Relaxed structures: P-3m1 SnS2(0001) on F-43m GaP(111)B

4 cells of SnS2(0001) on 4 of GaP(111)B, with [1-210] along [10-1]; the film is strained by +4.9% and +4.9% in the plane and −4.6% along its normal. The learned potential PET-MAD placed the film on the substrate, for up to three pairs of terminations. DFT then relaxed up to 6 Å on each side of the interface, with the rest of the substrate held and the rest of the film rigid, and the same atoms of each slab alone.

The interface (32 Ga, 32 P, 32 S and 16 Sn atoms), relaxed in r2SCAN+rVV10:
112
Lattice="7.6854 0 0 -3.8427 6.6558 0 0 0 60.48" pbc="T T F"
Ga 1.921 1.27 7.531
Ga 0.139 4.359 7.529
Ga 3.709 4.362 7.529
P -0.211 2.099 7.631
P 4.053 2.099 7.63
P 1.922 5.79 7.633
P -1.918 5.549 7.7
Ga -0.006 2.216 10.022
Ga 3.852 2.216 10.023
Ga 1.924 5.557 10.024
Ga -1.919 5.549 10.111
P 3.851 0.005 10.849
P 7.681 0.006 10.848
P 1.923 3.329 10.837
P 5.765 3.322 10.848
Ga 0 0 13.192
Ga 3.843 0 13.192
Ga -1.921 3.328 13.192
Ga 1.921 3.328 13.192
P 1.921 1.109 13.976
P 5.764 1.109 13.976
P 0 4.437 13.976
P 3.843 4.437 13.976
Ga 1.921 1.109 16.33
Ga 5.764 1.109 16.33
Ga 0 4.437 16.33
Ga 3.843 4.437 16.33
P 0 2.219 17.114
P 3.843 2.219 17.114
P -1.921 5.546 17.114
P 1.921 5.546 17.114
Ga 0 2.219 19.467
Ga 3.843 2.219 19.467
Ga -1.921 5.546 19.467
Ga 1.921 5.546 19.467
P 0 0 20.252
P 3.843 0 20.252
P -1.921 3.328 20.252
P 1.921 3.328 20.252
Ga 0 0 22.605
Ga 3.843 0 22.605
Ga -1.921 3.328 22.605
Ga 1.921 3.328 22.605
P 1.921 1.109 23.389
P 5.764 1.109 23.389
P 0 4.437 23.389
P 3.843 4.437 23.389
Ga 3.839 4.435 25.744
Ga 1.883 1.127 25.755
Ga 5.798 1.126 25.756
Ga -0.002 4.393 25.756
P 3.843 2.201 26.458
P -1.91 5.548 26.458
P 1.911 5.548 26.462
P 0.001 2.213 26.741
Ga 3.837 2.087 28.784
Ga -1.817 5.605 28.786
Ga 1.809 5.604 28.792
Ga -0.001 2.21 29.296
P 2.053 3.395 29.685
P 5.638 3.392 29.685
P 3.844 6.494 29.688
P 0 6.648 29.831
Ga 3.847 4.423 30.915
S 1.886 1.095 33.13
S 5.798 1.094 33.131
S 0.001 4.364 33.131
S 3.844 4.404 33.225
Sn 0.007 6.617 34.498
Sn 0.006 0.033 34.605
Sn -1.853 3.254 34.606
Sn 1.866 3.254 34.604
S 3.852 2.178 35.935
S -1.91 5.507 35.936
S 1.935 5.504 35.937
S 0.011 2.178 36.056
S 1.942 1.062 38.866
S 5.785 1.062 38.866
S 0.02 4.39 38.866
S 3.863 4.39 38.866
Sn 1.941 3.28 40.265
Sn 5.784 3.28 40.265
Sn 0.02 6.607 40.265
Sn 3.862 6.607 40.265
S 0.019 2.171 41.665
S 3.862 2.171 41.665
S -1.903 5.498 41.665
S 1.94 5.498 41.665
S 1.942 1.062 44.521
S 5.785 1.062 44.521
S 0.02 4.39 44.521
S 3.863 4.39 44.521
Sn 1.941 3.28 45.92
Sn 5.784 3.28 45.92
Sn 0.02 6.607 45.92
Sn 3.862 6.607 45.92
S 0.019 2.171 47.32
S 3.862 2.171 47.32
S -1.903 5.498 47.32
S 1.94 5.498 47.32
S 1.936 1.061 50.19
S 5.778 1.061 50.19
S 0.014 4.389 50.19
S 3.857 4.389 50.19
Sn 1.936 3.281 51.591
Sn 5.779 3.281 51.591
Sn 0.015 6.609 51.591
Sn 3.858 6.609 51.591
S 0.014 2.171 52.99
S 3.857 2.171 52.99
S -1.907 5.499 52.99
S 1.935 5.499 52.99

The strained slab of P-3m1 SnS2(0001) alone (32 S and 16 Sn atoms), relaxed in r2SCAN+rVV10:
48
Lattice="7.6854 0 0 -3.8427 6.6558 0 0 0 33.6" pbc="T T F"
S 1.937 1.054 6.903
S 5.781 1.054 6.903
S 0.016 4.381 6.904
S 3.859 4.382 6.903
Sn 1.938 3.271 8.302
Sn 5.781 3.271 8.301
Sn 0.017 6.599 8.301
Sn 3.859 6.599 8.302
S 0.016 2.161 9.704
S 3.859 2.161 9.703
S -1.905 5.489 9.703
S 1.937 5.489 9.704
S 1.938 1.05 12.573
S 5.781 1.05 12.573
S 0.017 4.378 12.573
S 3.86 4.378 12.573
Sn 1.938 3.267 13.972
Sn 5.78 3.267 13.972
Sn 0.016 6.595 13.972
Sn 3.859 6.595 13.972
S 0.015 2.158 15.372
S 3.858 2.158 15.372
S -1.906 5.486 15.372
S 1.937 5.486 15.372
S 1.938 1.05 18.228
S 5.781 1.05 18.228
S 0.017 4.378 18.228
S 3.86 4.378 18.228
Sn 1.938 3.267 19.627
Sn 5.78 3.267 19.627
Sn 0.016 6.595 19.627
Sn 3.859 6.595 19.627
S 0.015 2.158 21.027
S 3.858 2.158 21.027
S -1.906 5.486 21.027
S 1.937 5.486 21.027
S 1.932 1.048 23.896
S 5.775 1.048 23.896
S 0.011 4.376 23.896
S 3.853 4.376 23.896
Sn 1.933 3.268 25.298
Sn 5.776 3.268 25.298
Sn 0.012 6.596 25.298
Sn 3.854 6.596 25.298
S 0.01 2.159 26.697
S 3.853 2.159 26.697
S -1.911 5.486 26.697
S 1.932 5.486 26.697

The interface (32 Ga, 32 P, 32 S and 16 Sn atoms), relaxed in r2SCAN+rVV10:
112
Lattice="7.6854 0 0 -3.8427 6.6558 0 0 0 60.48" pbc="T T F"
P 3.844 4.443 7.051
Ga 3.846 2.469 8.566
Ga -2.137 5.426 8.573
Ga 2.137 5.429 8.571
P 3.84 0.002 9.037
Ga 0.003 2.227 9.366
P 1.94 3.34 9.66
P 5.75 3.339 9.663
P 3.843 6.647 9.66
Ga 3.841 0.005 11.585
Ga -0.001 0.017 11.996
Ga -1.903 3.321 11.998
Ga 1.908 3.322 11.997
P 1.972 1.081 12.656
P 5.71 1.078 12.656
P 3.844 4.438 12.701
P 0.001 4.501 12.656
Ga 1.921 1.109 15.021
Ga 5.764 1.109 15.021
Ga 0 4.437 15.021
Ga 3.843 4.437 15.021
P 0 2.219 15.806
P 3.843 2.219 15.806
P -1.921 5.546 15.806
P 1.921 5.546 15.806
Ga 0 2.219 18.159
Ga 3.843 2.219 18.159
Ga -1.921 5.546 18.159
Ga 1.921 5.546 18.159
P 0 0 18.943
P 3.843 0 18.943
P -1.921 3.328 18.943
P 1.921 3.328 18.943
Ga 0 0 21.297
Ga 3.843 0 21.297
Ga -1.921 3.328 21.297
Ga 1.921 3.328 21.297
P 1.921 1.109 22.081
P 5.764 1.109 22.081
P 0 4.437 22.081
P 3.843 4.437 22.081
Ga 1.921 1.109 24.434
Ga 5.764 1.109 24.434
Ga 0 4.437 24.434
Ga 3.843 4.437 24.434
P 0 2.219 25.219
P 3.843 2.219 25.219
P -1.921 5.546 25.219
P 1.921 5.546 25.219
Ga 0.013 2.224 27.563
Ga 3.862 2.207 27.597
Ga -1.914 5.541 27.57
Ga 1.923 5.531 27.564
P 7.683 0.001 28.367
P -1.9 3.329 28.381
P 1.937 3.318 28.363
P 0.009 6.635 28.381
Ga 1.647 3.479 30.724
Ga -3.763 6.601 30.734
Ga -1.596 3.43 30.751
Ga 0.068 6.335 30.753
P 2.013 1.112 31.403
P 5.791 1.093 31.421
P 3.885 4.345 31.403
S 1.759 1.222 33.498
S 5.362 1.355 33.486
S 3.683 4.561 33.497
S -0.375 4.676 33.524
Sn 3.548 0.044 35.104
Sn 1.598 3.538 35.137
Sn 5.591 3.589 35.102
Sn 7.344 0.22 35.195
S 3.719 2.306 36.33
S -2.139 5.69 36.534
S -0.353 2.483 36.558
S 1.535 5.749 36.559
S 1.669 1.271 39.404
S 5.512 1.271 39.404
S -0.252 4.599 39.404
S 3.591 4.599 39.404
Sn 3.59 0.161 40.803
Sn 7.433 0.161 40.803
Sn 1.669 3.488 40.803
Sn 5.511 3.488 40.803
S -0.254 2.379 42.203
S 3.589 2.379 42.203
S -2.175 5.707 42.203
S 1.668 5.707 42.203
S 1.669 1.271 45.059
S 5.512 1.271 45.059
S -0.252 4.599 45.059
S 3.591 4.599 45.059
Sn 3.59 0.161 46.458
Sn 7.433 0.161 46.458
Sn 1.669 3.488 46.458
Sn 5.511 3.488 46.458
S -0.254 2.379 47.858
S 3.589 2.379 47.858
S -2.175 5.707 47.858
S 1.668 5.707 47.858
S 1.663 1.27 50.728
S 5.506 1.27 50.728
S -0.258 4.598 50.728
S 3.584 4.598 50.728
Sn 3.585 0.162 52.13
Sn 7.428 0.162 52.13
Sn 1.664 3.49 52.13
Sn 5.507 3.49 52.13
S -0.259 2.38 53.528
S 3.584 2.38 53.528
S -2.18 5.708 53.528
S 1.663 5.708 53.528
